Relaxed point defects in In5Ga3O12 (P63/mmc)

Each is one defect in a periodic cell, named by the atoms that it adds and removes. Nearby atoms may have rearranged, and its site needn't be the most stable one. Unless it was free, the lattice is the bulk crystal's, which may come from another functional.

O in place of one Ga atom (Ga17In30O73, charge -2, atomic moments summing to 0.9 μB), loosely relaxed in r2SCAN:
120
Lattice="10.0938 5.8276 0 0 11.6553 0 0 0 12.1963" pbc="T T T"
In 0.001 0.019 0.082
In 5.023 2.922 0.078
In 0.001 5.822 0.132
In 5.073 8.749 0.077
O 3.293 1.939 0.93
O 0.001 1.955 0.915
O 0 7.844 0.919
O 6.803 7.766 0.931
O 8.333 4.881 1.031
O 3.382 7.735 1.017
O 1.762 10.71 1.031
O 6.716 13.563 1.018
O 1.718 4.826 1.08
O 5.033 4.896 1.05
O 5.063 10.724 1.05
O 8.379 10.653 1.081
O 5.042 2.949 2.934
O 0.001 5.897 2.912
O 5.052 8.777 2.934
In 3.19 1.941 3.019
O 3.404 5.844 3.043
Ga 3.51 7.725 3.049
In 6.905 7.77 3.019
In 0 8.049 3.023
O 0.001 10.308 2.952
O 6.692 11.67 3.044
Ga 6.585 13.552 3.049
Ga 5.026 4.832 3.061
Ga 1.656 4.982 3.075
O 6.706 5.701 3.076
O 1.987 8.707 3.124
Ga 1.78 10.575 3.057
Ga 5.07 10.66 3.06
Ga 8.441 10.808 3.075
O 3.389 11.528 3.074
O 8.107 14.534 3.131
Ga 8.315 16.403 3.056
O 1.704 3.207 3.496
O 8.394 9.033 3.497
O -0.001 1.186 3.675
O 0.002 1.694 4.926
O 5.023 4.834 5.043
O 5.071 10.663 5.043
O 8.419 4.911 5.085
O 1.65 5.174 5.086
O 6.662 7.727 5.14
O 0.001 7.838 5.131
O 3.489 7.773 5.063
O 1.676 10.738 5.084
O 8.446 11 5.086
O 3.432 13.554 5.14
O 6.604 13.599 5.064
In 1.725 3.039 5.779
In 8.37 8.865 5.781
In 1.727 8.757 5.998
In 8.367 14.583 5.995
In 6.738 5.839 6.107
In 3.389 5.88 6.114
In 3.357 11.667 6.107
In 6.706 11.706 6.114
In 5.012 2.926 6.174
In 0.001 5.951 6.233
In 5.082 8.754 6.173
In 0.001 11.566 6.323
O 0.001 3.783 6.872
O 1.657 1.041 7.129
O 3.298 3.936 7.124
O 6.739 3.893 7.068
O 8.438 6.871 7.128
O 3.356 9.722 7.069
O 6.797 9.763 7.124
O 5.047 6.767 7.194
O 1.757 6.909 7.21
O 0 9.632 7.211
O 5.049 12.594 7.195
O 8.338 12.736 7.21
O 4.917 2.863 9.05
In 0.002 3.869 9.018
O 0.001 5.939 8.952
O 0 11.649 9.02
Ga 1.682 0.983 9.104
Ga 3.348 3.899 9.131
O 6.735 5.944 9.121
Ga 8.413 6.811 9.104
O 5.181 8.691 9.051
In 3.375 9.706 9.144
Ga 6.749 9.727 9.131
O 3.361 11.772 9.123
In 6.722 15.534 9.143
O 1.784 2.869 9.178
O 3.364 5.828 9.161
Ga 1.684 6.809 9.17
Ga 5.056 6.8 9.154
O 8.314 8.698 9.177
Ga 0.001 9.715 9.179
O 6.732 11.656 9.162
Ga 5.04 12.629 9.154
Ga 8.412 12.636 9.17
O 1.58 8.693 9.287
O 8.516 14.52 9.289
O 3.375 3.895 11.12
O 0.001 3.996 11.141
O 8.43 6.749 11.059
O 1.661 6.753 11.135
O 5.037 6.817 11.111
O 6.721 9.722 11.121
O 1.665 12.576 11.059
O 5.06 12.645 11.111
O 8.434 12.58 11.135
O 6.668 3.871 11.218
O 3.428 9.698 11.218
O 0.001 9.804 11.151
In 1.629 2.906 12.106
In 6.728 5.837 12.142
In 8.467 8.733 12.107
In 1.7 8.76 12.146
In 3.368 11.665 12.142
In 8.396 14.587 12.144
In 3.358 5.818 12.184
In 6.738 11.646 12.185

O in place of one In atom (Ga18In29O73, charge +1, atomic moments summing to 1.8 μB), loosely relaxed in r2SCAN:
120
Lattice="10.0938 5.8276 0 0 11.6553 0 0 0 12.1963" pbc="T T T"
In 8.425 8.748 0.04
In 3.375 5.833 0.084
In 3.382 11.628 0.108
In 8.396 14.596 0.109
O 3.353 1.973 0.932
O 0.018 7.738 0.929
O 6.726 7.771 0.92
O 0.041 1.941 1.01
O 1.635 4.835 0.992
O 8.437 10.72 1.01
O 5.056 4.871 1.096
O 8.417 4.953 1.058
O 3.398 7.77 1.098
O 5.133 10.632 1.059
O 1.635 10.663 1.088
O 6.678 13.573 1.09
O 3.393 11.526 2.931
O 8.312 14.658 2.93
Ga 0.004 1.952 3.011
Ga 1.638 4.833 2.964
O 3.296 5.787 3.027
In 6.702 7.756 3.005
O 8.503 8.793 2.983
Ga 8.424 10.681 3.009
In 3.365 13.593 3.022
In 10.09 13.6 3.02
O 0.003 0.035 3.068
O 1.575 2.971 3.102
Ga 5.019 4.846 3.059
Ga 8.412 4.882 3.058
O 6.71 5.699 3.112
Ga 3.343 7.75 3.06
O 1.78 8.807 3.107
O 4.925 8.791 3.141
Ga 1.692 10.693 3.065
Ga 5.07 10.671 3.057
O 10.089 11.535 3.116
O 6.763 11.639 3.059
Ga 6.741 13.601 3.063
O 5.152 14.621 3.136
O 4.964 4.874 5.048
O 3.325 7.689 5.047
O 1.701 10.748 5.034
O 5.067 10.712 5.041
O 6.8 13.575 5.034
O 8.436 16.517 5.039
O 1.613 4.812 5.12
O 6.687 7.741 5.11
O 10.062 7.802 5.052
O 8.42 10.638 5.053
O 3.373 13.549 5.123
O 10.061 13.634 5.122
In 5.006 8.733 6.039
In 8.33 8.694 6.025
In 10.077 11.69 6.042
In 5.055 14.56 6.037
In 0.004 0.01 6.084
In 1.706 2.882 6.054
In 6.701 5.8 6.064
In 1.676 8.75 6.061
In 6.742 11.652 6.098
In 3.323 5.803 6.194
In 3.378 11.665 6.198
In 8.427 14.575 6.196
O 6.698 3.888 7.044
O 3.361 9.684 7.044
O 0.041 9.75 7.148
O 5.098 12.652 7.148
O 1.632 1.033 7.172
O 3.32 3.845 7.175
O 1.62 6.771 7.175
O 5.038 6.803 7.154
O 8.416 6.798 7.166
O 6.728 9.709 7.169
O 8.447 12.551 7.171
O 9.916 9.607 7.292
O 9.713 9.487 8.688
O 8.528 8.804 8.996
O 3.368 11.773 9.005
O 8.515 14.513 9.006
In 6.725 3.883 9.149
O 3.372 5.831 9.063
Ga 8.486 6.731 9.115
Ga 5.051 6.801 9.125
In 3.361 9.71 9.149
Ga 6.709 9.809 9.115
O 0.041 11.625 9.136
O 6.725 11.705 9.125
Ga 1.688 1.001 9.165
O 4.934 2.871 9.187
Ga 3.327 3.897 9.151
O 6.756 5.963 9.155
Ga 1.674 6.762 9.156
O 1.589 8.666 9.161
O 5.178 8.696 9.184
Ga 0.015 9.686 9.156
Ga 8.442 12.617 9.165
Ga 5.032 12.653 9.153
O 1.829 2.832 9.44
O 0.004 6.008 9.465
O 3.447 3.979 11.148
O 1.82 6.835 11.15
O 5.027 6.779 11.114
O 8.45 6.865 11.054
O 6.813 9.716 11.054
O 1.711 12.5 11.145
O 5.03 12.583 11.133
O 8.303 12.718 11.147
O 10.056 15.542 11.134
O 3.377 9.735 11.246
O 10.078 9.701 11.226
O 6.757 15.543 11.245
In 0.009 5.897 11.942
In 1.742 2.888 11.97
In 6.726 5.842 12.135
In 5.062 8.729 12.113
In 1.691 8.752 12.191
In 0.006 11.652 12.167
In 6.73 11.661 12.181
In 5.057 14.566 12.167

O in place of one In atom (Ga18In29O73, charge -1), loosely relaxed in r2SCAN:
120
Lattice="10.0938 5.8276 0 0 11.6553 0 0 0 12.1963" pbc="T T T"
In 0.014 5.764 0.035
In 3.37 5.846 0.009
In 5.062 8.754 0.044
In 5.064 2.94 0.11
In 10.092 5.829 0.057
O 3.28 1.977 0.896
O 6.785 7.781 0.924
O 0.008 7.76 0.972
O 5.09 10.731 1.046
O 1.756 4.837 1.062
O 8.398 4.876 1.067
O 5.072 4.964 1.099
O 3.337 7.747 1.081
O 10.083 7.747 1.077
O 1.679 10.641 1.082
O 8.327 10.687 1.102
O 6.768 13.556 1.065
O 5.131 2.974 2.906
O 4.939 8.807 2.941
In 3.329 1.957 2.996
Ga 1.658 4.846 3.032
Ga 8.419 4.861 3.043
In 6.719 7.764 3.004
Ga 10.091 7.771 3.012
Ga 1.679 10.681 3.041
Ga 5.053 10.689 3.037
O 3.367 11.543 3.033
O 10.09 11.514 2.974
O 0.003 11.653 3.038
Ga 6.719 13.601 3.046
Ga 5.034 4.858 3.059
O 6.73 5.704 3.14
O 3.322 5.81 3.141
Ga 3.358 7.768 3.059
O 1.773 8.794 3.144
Ga 8.412 10.687 3.079
O 6.732 11.657 3.129
In 10.087 13.569 3.08
O 8.309 14.63 3.075
O 1.556 2.989 3.171
O 8.502 8.801 3.161
O 4.998 4.808 5.032
O 10.083 7.736 5.045
O 3.419 7.766 5.019
O 1.662 10.733 5.032
O 5.049 10.653 5.017
O 6.665 13.626 5.007
O 8.453 16.528 5.033
O 6.654 7.761 5.105
O 8.47 10.713 5.097
O 3.382 13.602 5.108
O 1.541 4.868 5.172
O 10.079 13.539 5.181
In 8.353 8.715 5.948
In 6.714 5.808 6.04
In 1.688 8.752 6.028
In 6.715 11.665 6.024
In 0.001 0.004 6.147
In 1.67 2.9 6.063
In 3.343 5.816 6.066
In 3.365 11.663 6.078
In 8.4 14.58 6.06
In 5.021 2.901 6.187
In 5.037 8.734 6.175
In 10.079 11.71 6.471
O 6.74 3.909 7.051
O 5.047 6.747 7.148
O 8.388 6.794 7.139
O 1.83 6.891 7.146
O 3.339 9.732 7.053
O 6.753 9.75 7.136
O 5.046 12.577 7.148
O 8.245 12.698 7.143
O 1.681 1.016 7.168
O 3.3 3.895 7.162
O 0.014 9.711 7.151
O 9.892 9.521 7.269
O 9.752 9.175 8.687
O 0.007 6.032 8.792
O 4.969 2.869 9.025
O 5.193 8.697 9.04
O 8.406 8.725 9.021
O 3.381 5.84 9.144
Ga 1.664 6.766 9.149
Ga 5.05 6.806 9.13
Ga 8.466 6.762 9.11
Ga 0.021 9.704 9.139
Ga 6.746 9.805 9.108
O 0.028 11.639 9.074
Ga 8.455 12.615 9.147
Ga 1.69 1.018 9.154
Ga 3.366 3.904 9.156
O 6.747 5.964 9.195
O 1.594 8.682 9.222
In 3.377 9.707 9.152
O 6.726 11.703 9.171
O 3.371 11.766 9.165
Ga 5.034 12.65 9.153
O 8.529 14.521 9.177
In 6.747 15.544 9.156
O 1.943 2.808 9.464
O 3.547 3.986 11.148
O 1.672 6.762 11.121
O 5.029 6.85 11.121
O 8.461 6.815 11.075
O 6.747 9.703 11.066
O 1.636 12.483 11.144
O 8.447 12.603 11.118
O 5.068 12.663 11.137
O 10.083 15.579 11.143
O 3.4 9.699 11.248
O 10.057 9.76 11.23
O 6.729 15.533 11.253
In 1.704 2.941 11.81
In 6.742 5.855 12.119
In 1.672 8.725 12.148
In 8.48 8.773 12.149
In 6.751 11.655 12.134
In 3.364 11.661 12.189
In 8.431 14.559 12.182

O in place of one In atom (Ga18In29O73, charge -3), loosely relaxed in r2SCAN:
120
Lattice="10.0938 5.8276 0 0 11.6553 0 0 0 12.1963" pbc="T T T"
In 3.408 5.832 0.048
In 6.762 5.823 0.018
In 6.72 11.646 0.018
In 3.356 11.666 0.018
In 1.641 2.929 0.054
In 1.721 8.738 0.056
In 8.457 8.749 0.054
O 0.011 7.681 0.902
O 3.365 1.955 0.979
O 6.738 7.778 0.985
O 8.453 16.48 1.044
O 0 1.794 1.135
O 5.061 4.831 1.063
O 1.714 4.949 1.082
O 3.482 7.787 1.102
O 1.656 10.68 1.057
O 5.056 10.654 1.068
O 8.383 10.757 1.09
O 6.677 13.599 1.061
O 1.553 2.998 2.956
Ga 5.064 4.865 3.039
O 6.757 5.709 3.004
O 3.408 5.839 3.026
In 0.006 7.715 3.013
O 1.791 8.759 2.965
O 8.544 8.813 2.974
Ga 1.675 10.646 3.042
Ga 5.033 10.691 3.034
O 3.339 11.539 3.011
O 6.686 11.667 3.027
Ga 6.699 13.592 3.019
O 8.314 14.582 2.993
Ga 8.422 16.469 3.023
Ga 0.003 1.919 3.111
In 3.316 1.957 3.083
O 5.118 2.98 3.097
Ga 1.695 4.867 3.07
Ga 3.398 7.764 3.051
In 6.78 7.78 3.092
Ga 8.394 10.684 3.064
O 10.09 11.501 3.131
O 0.002 11.577 3.09
O 4.978 8.804 3.169
O 0.016 1.869 5.03
O 1.769 4.88 5.02
O 5.069 4.908 5.009
O 3.332 7.745 5.038
O 1.694 10.598 5.01
O 5.006 10.74 5.008
O 8.304 10.693 5.015
O 6.706 13.591 4.988
O 8.391 16.446 4.99
O 0.017 7.741 5.128
O 3.285 1.952 5.171
O 6.804 7.775 5.19
In 5.032 2.921 6.031
In 5.051 8.749 6.029
In 0 11.609 5.996
In 3.366 5.823 6.099
In 6.739 5.813 6.113
In 3.337 11.642 6.107
In 10.057 11.579 6.075
In 6.693 11.667 6.061
In 8.405 14.544 6.076
In 1.665 8.695 6.164
In 1.683 2.883 6.406
In 8.402 8.709 6.454
O 0.009 3.895 6.95
O 3.382 9.684 7.049
O 6.712 15.508 7.039
O 3.48 3.946 7.149
O 8.465 6.607 7.137
O 5.041 6.827 7.146
O 6.6 9.797 7.142
O 5.02 12.662 7.136
O 8.324 12.662 7.109
O 10.074 15.54 7.148
O 1.663 6.74 7.213
O 1.63 12.461 7.15
O 8.208 8.582 8.824
O 1.837 2.81 8.873
O 9.406 11.13 8.97
O 3.465 5.803 9.133
O 6.754 5.908 9.118
Ga 5.105 6.792 9.141
O 1.606 8.694 9.076
Ga 0.005 9.689 9.136
In 3.397 9.721 9.149
O 6.579 11.639 9.136
O 3.326 11.772 9.141
Ga 4.976 12.635 9.13
Ga 8.255 12.561 9.109
O 8.524 14.458 9.136
In 6.736 15.509 9.132
Ga 1.638 1.017 9.163
O 4.934 2.852 9.226
Ga 3.304 3.861 9.166
Ga 1.839 6.801 9.16
Ga 8.439 6.809 9.152
O 5.168 8.67 9.228
Ga 6.799 9.701 9.153
O -0.001 11.625 9.211
O 0.347 5.931 9.801
O 1.682 0.977 11.147
O 3.327 3.904 11.15
O 5.096 6.755 11.146
O 8.413 6.794 11.138
O 0.02 9.688 11.128
O 6.785 9.723 11.135
O 8.283 12.646 11.114
O 1.963 6.943 11.154
O 3.379 9.736 11.247
O 5.028 12.595 11.155
O 6.745 15.54 11.233
O 10.091 9.602 11.339
In 0.019 5.77 11.99
In 5.025 2.907 12.137
In 5.091 8.732 12.125
In 0.004 11.642 12.148
In 8.418 14.53 12.179

O in place of one In atom (Ga18In29O73, charge +2, atomic moments summing to 2.6 μB), loosely relaxed in r2SCAN:
120
Lattice="10.0938 5.8276 0 0 11.6553 0 0 0 12.1963" pbc="T T T"
In 1.718 2.91 0.009
In 3.364 5.831 0.005
In 1.686 8.759 0.01
In 3.387 11.644 0.052
In 8.406 14.599 0.07
O 0.011 7.77 0.948
O 6.734 7.777 0.917
O 1.662 4.862 1.031
O 8.427 4.944 1.047
O 10.092 7.783 1.024
O 5.117 10.653 1.047
O 8.431 10.689 1.019
O 3.379 13.603 0.964
O 5.008 4.86 1.067
O 3.369 7.745 1.071
O 1.651 10.72 1.056
O 6.714 13.573 1.073
O 1.581 2.969 3.039
Ga 1.65 4.846 3.019
Ga 3.338 7.759 3.046
In 6.699 7.755 3.006
Ga 10.089 7.785 3.032
Ga 5.068 10.671 3.049
Ga 8.421 10.681 3.022
O 3.39 11.522 2.986
In 10.089 13.614 3.04
O 8.308 14.662 2.984
O 0 0.039 3.056
Ga 5.013 4.843 3.051
Ga 8.406 4.885 3.051
O 6.698 5.694 3.06
O 3.308 5.8 3.076
O 1.78 8.827 3.064
O 4.92 8.79 3.08
O 8.496 8.793 3.052
Ga 1.688 10.709 3.056
O 10.087 11.542 3.072
O 6.759 11.642 3.052
In 3.379 13.585 3.055
Ga 6.746 13.599 3.058
O 5.161 14.621 3.092
O 8.422 4.882 5.038
O 3.315 7.717 5.042
O 1.683 10.745 5.042
O 5.072 10.693 5.038
O 6.779 13.571 5.041
O 1.603 4.805 5.105
O 4.975 4.848 5.053
O 6.672 7.731 5.107
O 10.083 7.801 5.056
O 8.426 10.658 5.054
O 3.367 13.574 5.142
O 10.078 13.618 5.133
In 8.323 8.699 5.986
In 1.694 2.881 6.07
In 3.326 5.811 6.128
In 6.699 5.808 6.086
In 10.091 5.836 6.089
In 1.668 8.747 6.087
In 5.011 8.727 6.062
In 3.379 11.656 6.149
In 6.739 11.652 6.097
In 10.068 11.684 6.076
In 5.057 14.552 6.075
In 8.423 14.571 6.151
O 3.355 9.693 7.047
O 6.718 3.886 7.051
O 1.639 1.028 7.194
O 3.293 3.873 7.193
O 1.637 6.733 7.185
O 5.02 6.788 7.154
O 8.43 6.822 7.166
O 0.019 9.742 7.151
O 6.732 9.714 7.158
O 5.074 12.633 7.154
O 8.437 12.561 7.188
O 9.893 9.608 7.27
O 9.696 9.522 8.674
O 8.521 8.838 9.019
O 4.972 2.882 9.145
Ga 3.417 3.939 9.147
O 3.396 5.846 9.145
O 6.771 5.972 9.133
Ga 5.075 6.808 9.126
Ga 8.496 6.753 9.108
O 1.592 8.638 9.132
In 3.374 9.676 9.149
Ga 6.713 9.817 9.105
O 0.037 11.603 9.141
O 3.379 11.74 9.074
O 6.716 11.71 9.135
O 8.529 14.491 9.073
O 1.902 2.8 9.243
Ga 1.679 6.738 9.152
O 5.195 8.69 9.154
Ga 0.021 9.664 9.152
Ga 1.695 12.565 9.155
Ga 8.428 12.605 9.173
Ga 5.03 12.655 9.15
In 6.765 15.551 9.155
O 10.09 11.747 9.398
O 8.449 6.87 11.045
O 6.797 9.722 11.05
O 1.694 0.98 11.12
O 3.361 3.899 11.121
O 1.735 6.815 11.138
O 5.036 6.784 11.118
O 5.043 12.61 11.129
O 8.359 12.677 11.15
O 10.083 15.555 11.131
O 0.029 3.878 11.232
O 6.743 3.897 11.247
O 3.369 9.722 11.241
In 5.052 8.734 12.147
In 10.092 11.7 12.089
In 0.004 0.016 12.151
In 6.722 5.837 12.165
In 8.406 8.753 12.178
In 6.735 11.66 12.178
In 5.057 14.565 12.186

O in place of one In atom (Ga18In29O73, charge -2, atomic moments summing to 0.9 μB), loosely relaxed in r2SCAN:
120
Lattice="10.0938 5.8276 0 0 11.6553 0 0 0 12.1963" pbc="T T T"
In 1.64 2.927 0.022
In 3.377 5.819 0.013
In 6.747 5.83 0.02
In 8.46 8.753 0.013
In 6.723 11.647 0.008
In 3.35 11.658 0.018
O 0.003 7.724 0.935
O 3.354 1.955 0.976
O 6.744 7.785 0.972
O 5.046 4.841 1.061
O 1.727 4.925 1.112
O 10.092 7.674 1.115
O 3.403 7.762 1.051
O 1.656 10.671 1.053
O 5.052 10.663 1.058
O 8.371 10.753 1.111
O 6.695 13.588 1.052
O 8.442 16.495 1.053
O 1.557 2.988 2.994
Ga 5.068 4.864 3.037
O 6.757 5.717 3.011
O 3.415 5.845 3.04
In 0.001 7.741 3.032
Ga 3.388 7.763 3.03
O 1.792 8.768 2.993
O 8.538 8.816 3.001
Ga 1.674 10.658 3.037
Ga 5.029 10.69 3.035
O 3.342 11.544 3.011
O 6.68 11.671 3.038
Ga 6.707 13.59 3.029
O 8.304 14.593 2.993
Ga 8.424 16.483 3.036
Ga 0.001 1.934 3.117
In 3.325 1.958 3.085
O 5.131 2.973 3.098
Ga 1.711 4.86 3.077
O 0.002 5.688 3.145
In 6.771 7.786 3.084
O 4.964 8.799 3.103
Ga 8.387 10.689 3.075
O 0.002 11.61 3.077
O 1.784 4.868 5.021
O 5.081 4.893 5.011
O 3.357 7.751 5.026
O 1.684 10.615 5.003
O 5.016 10.719 5.013
O 8.31 10.703 5.019
O 6.737 13.581 5.022
O 8.415 16.439 5.001
O 0.002 1.888 5.057
O 0.003 7.752 5.137
O 3.303 1.959 5.187
O 6.791 7.784 5.19
In 5.051 2.918 6.045
In 5.047 8.751 6.048
In 0.004 11.611 6.008
In 10.09 11.588 5.975
In 3.389 5.829 6.085
In 6.747 5.808 6.103
In 1.684 8.704 6.129
In 3.349 11.639 6.102
In 6.71 11.66 6.087
In 8.414 14.538 6.127
In 1.691 2.887 6.425
In 8.403 8.706 6.428
O 10.09 9.774 6.949
O 8.458 6.615 7.143
O 3.371 9.686 7.059
O 1.643 12.461 7.15
O 6.721 15.513 7.057
O 3.489 3.958 7.156
O 1.703 6.753 7.182
O 5.046 6.818 7.159
O 0.007 9.692 7.162
O 6.614 9.793 7.157
O 5.046 12.64 7.157
O 8.387 12.604 7.182
O 1.844 2.802 8.865
O 8.222 8.58 8.852
O 9.712 10.636 9.039
In 6.706 3.891 9.145
O 6.743 5.935 9.149
Ga 1.807 6.784 9.135
Ga 5.089 6.808 9.141
O 1.595 8.665 9.149
Ga 0.006 9.705 9.141
In 3.383 9.716 9.144
Ga 6.807 9.697 9.146
Ga 5.01 12.622 9.143
Ga 8.295 12.642 9.134
Ga 1.653 1.008 9.156
Ga 3.313 3.85 9.151
O 3.43 5.808 9.166
Ga 8.446 6.804 9.153
O 5.166 8.685 9.238
O 0.009 11.627 9.201
O 6.669 11.655 9.168
O 3.346 11.768 9.155
O 10.093 11.958 9.244
O 4.937 14.498 9.235
O 8.499 14.521 9.154
O 1.673 0.982 11.141
O 3.321 3.896 11.139
O 1.733 6.782 11.119
O 5.053 6.765 11.147
O 8.424 6.798 11.139
O 0.007 9.7 11.133
O 6.786 9.727 11.133
O 8.362 12.619 11.119
O 6.73 3.887 11.244
O 3.361 9.714 11.241
O 5.04 12.591 11.153
O 0.005 3.875 11.324
In 5.019 2.904 12.148
In 5.08 8.734 12.136
In 0 5.786 12.157
In 1.692 8.72 12.195
In 0.003 11.65 12.17
In 8.407 14.55 12.191

Ga in place of one O atom (Ga19In30O71, charge +3), loosely relaxed in r2SCAN:
120
Lattice="10.0938 5.8276 0 0 11.6553 0 0 0 12.1963" pbc="T T T"
In 5.065 2.93 0.032
In 5.032 8.75 0.033
In 10.09 11.632 0.033
O 0.019 7.816 0.931
O 6.762 7.752 0.946
O 1.692 10.678 0.871
O 3.335 13.56 0.93
O 0.003 1.883 1.117
O 1.71 4.857 1.052
O 5.036 4.89 1.067
O 8.465 4.887 1.119
O 3.316 7.769 1.052
O 5.025 10.727 1.051
O 8.378 10.677 1.068
O 6.741 13.573 1.052
Ga 1.83 10.601 2.676
Ga 0.016 2.297 2.927
Ga 8.108 16.321 2.928
O 5.116 2.958 2.987
Ga 4.956 4.837 3.043
Ga 1.698 4.954 3.036
O 3.356 5.863 3.043
In 0.025 7.809 3.015
Ga 3.394 7.769 3.041
In 6.745 7.761 3.021
O 4.966 8.789 2.981
Ga 5.064 10.659 3.041
Ga 8.385 10.771 3.043
O 6.697 11.644 3.043
O 10.09 11.575 2.987
Ga 6.654 13.534 3.036
In 3.345 13.558 3.014
O 1.645 3.085 3.109
O 6.623 5.696 3.129
O 8.475 8.896 3.13
O 8.244 14.517 3.105
O 1.833 8.828 3.158
O 3.369 11.483 3.155
Ga 0.202 11.545 4.137
O 0.037 1.666 4.814
O 8.675 16.624 4.804
O 5.003 4.83 5.032
O 1.679 4.915 5.036
O 3.397 7.76 5.035
O 5.072 10.662 5.035
O 8.413 10.735 5.031
O 6.679 13.572 5.036
O 0.006 7.779 5.114
O 6.739 7.765 5.111
O 3.361 13.588 5.114
O 1.466 10.812 5.322
In 1.744 2.956 6.047
In 6.695 5.852 6.041
In 8.376 8.758 6.039
In 5.051 2.918 6.126
In -0.001 5.822 6.127
In 3.368 5.843 6.105
In 1.681 8.712 6.07
In 5.044 8.744 6.127
In 6.719 11.644 6.105
In 3.393 11.672 6.071
In 8.407 14.495 6.051
In 0.057 11.624 6.85
O 0.001 3.759 6.976
O 6.84 3.948 6.975
O 3.313 9.743 7.026
O 5.05 6.779 7.147
O 6.749 9.72 7.146
O 3.367 3.918 7.155
O 1.701 6.805 7.158
O 8.38 6.817 7.155
O 5.053 12.609 7.159
O 8.386 12.607 7.155
O 1.763 1.099 7.253
O 10.024 15.409 7.251
O 4.977 2.878 9.052
Ga 3.403 3.923 9.139
In 6.747 3.898 9.117
O 3.377 5.841 9.127
Ga 1.685 6.765 9.126
Ga 5.033 6.812 9.133
O 5.142 8.688 9.062
In 3.361 9.715 9.113
Ga 6.712 9.718 9.132
In 10.092 9.691 9.116
O 6.725 11.639 9.127
O 0.006 11.651 9.065
O 10.09 11.735 9.053
Ga 5.079 12.642 9.126
Ga 8.399 12.574 9.14
Ga 1.756 1.051 9.217
O 1.816 2.922 9.238
O 6.718 5.954 9.178
Ga 8.363 6.827 9.196
O 1.582 8.656 9.235
O 8.297 8.688 9.178
O 3.39 11.786 9.235
O 8.471 14.45 9.233
Ga 10.062 15.438 9.216
O 1.624 0.987 11.128
O 3.435 3.914 11.125
O 1.671 6.717 11.101
O 5.017 6.829 11.12
O 8.446 6.779 11.139
O 6.689 9.724 11.12
O 8.423 12.553 11.126
O 5.113 12.678 11.101
O 10.049 15.583 11.128
O 6.752 3.908 11.243
O 3.387 9.7 11.2
O 10.084 9.683 11.242
In 1.686 8.682 12.031
In 3.419 11.682 12.031
In 1.724 2.949 12.124
In 6.694 5.844 12.137
In 8.38 8.764 12.137
In 8.401 14.517 12.128
In 3.37 5.836 12.181
In 10.082 5.835 12.156
In 6.726 11.647 12.18

Ga in place of one O atom (Ga19In30O71, charge +5), loosely relaxed in r2SCAN:
120
Lattice="10.0938 5.8276 0 0 11.6553 0 0 0 12.1963" pbc="T T T"
In 1.709 2.944 0.045
In 8.385 8.772 0.046
In -0.001 5.807 0.115
In 0 11.59 0.091
In 6.68 5.775 0.188
In 3.414 11.602 0.19
O 0 7.802 0.913
O 3.349 1.967 0.99
O 4.959 4.79 1.03
O 3.396 7.695 0.993
O 6.744 7.795 0.989
O 5.135 10.617 1.029
O 6.698 13.522 0.993
O 0 1.944 1.062
O 1.71 4.788 1.129
O 8.383 10.615 1.129
O 1.606 10.653 1.109
O 8.486 16.481 1.109
Ga 0 1.934 2.875
O 6.684 5.695 2.917
O 1.805 8.722 2.947
O 3.408 11.521 2.914
O 8.287 14.551 2.949
Ga 5.013 4.822 3.035
O -0.001 5.716 2.975
O 3.361 5.796 3.047
Ga 3.375 7.716 3.016
In 6.694 7.76 3.043
O 4.913 8.787 3.022
Ga 1.786 10.59 3.019
Ga 5.08 10.65 3.034
O 6.732 11.623 3.048
Ga 6.718 13.543 3.017
In 3.398 13.587 3.043
O 5.18 14.614 3.02
Ga 8.307 16.42 3.019
Ga 1.674 4.882 3.07
In -0.001 7.773 3.055
Ga 8.419 10.709 3.07
O -0.001 0.102 3.337
O 1.494 2.909 3.441
O 8.599 8.736 3.44
O 1.81 10.529 4.948
O 8.283 16.357 4.949
O 5.037 4.86 5.017
O 1.661 5.014 5.037
O 3.354 7.744 5.025
O 5.056 10.689 5.017
O 8.432 10.84 5.038
O 6.739 13.572 5.025
O 6.578 7.736 5.103
O 3.517 13.564 5.102
O 0 7.819 5.169
In 0 11.349 5.593
In 1.911 3.084 5.813
In 8.183 8.911 5.815
In 6.706 5.825 6.074
In 3.423 5.872 6.102
In 1.718 8.672 6.146
In 4.972 8.756 6.092
In 3.387 11.653 6.075
In 6.67 11.699 6.101
In 8.376 14.5 6.145
In 5.122 14.583 6.095
In 0 5.886 6.179
O 1.395 1.106 6.508
O 8.701 6.934 6.509
O 0.001 3.548 6.912
O 3.396 3.916 7.122
O 6.762 3.922 7.078
O 3.333 9.749 7.078
O 6.696 9.743 7.122
O 1.733 6.746 7.179
O 5.06 6.808 7.173
O 0 9.803 7.195
O 5.033 12.635 7.173
O 8.36 12.573 7.179
Ga 0.002 1.744 7.552
O 0.001 0.553 9.004
O 1.714 2.788 8.957
O 0 5.943 8.966
O 6.843 6.008 8.967
O 8.382 8.617 8.957
O 3.252 11.834 8.967
Ga 3.369 3.874 9.091
O 3.41 5.799 9.146
Ga 5.078 6.801 9.133
O 1.62 8.604 9.138
Ga 0.001 9.497 9.098
Ga 6.726 9.702 9.092
O 6.684 11.627 9.147
Ga 5.015 12.629 9.133
O 8.476 14.431 9.138
O 4.952 2.863 9.16
In 6.738 3.913 9.163
Ga 1.736 6.735 9.159
O 5.143 8.69 9.165
In 3.357 9.74 9.163
Ga 8.358 12.563 9.159
In 0.001 3.969 9.253
Ga 1.778 1.028 9.565
Ga 8.317 6.856 9.564
O 0 9.839 10.985
O 3.285 3.842 11.06
O 1.659 6.696 11.125
O 5.12 6.731 11.101
O 6.81 9.67 11.061
O 8.435 12.524 11.125
O 4.973 12.56 11.101
O 6.761 3.922 11.246
O 3.332 9.75 11.246
O 0 3.857 11.288
O 8.416 6.767 11.352
O 1.678 12.594 11.352
In 3.374 5.788 12.136
In 5.054 8.703 12.131
In 6.719 11.616 12.136
In 5.04 14.53 12.134
In 1.699 8.691 12.171
In 8.394 14.518 12.171
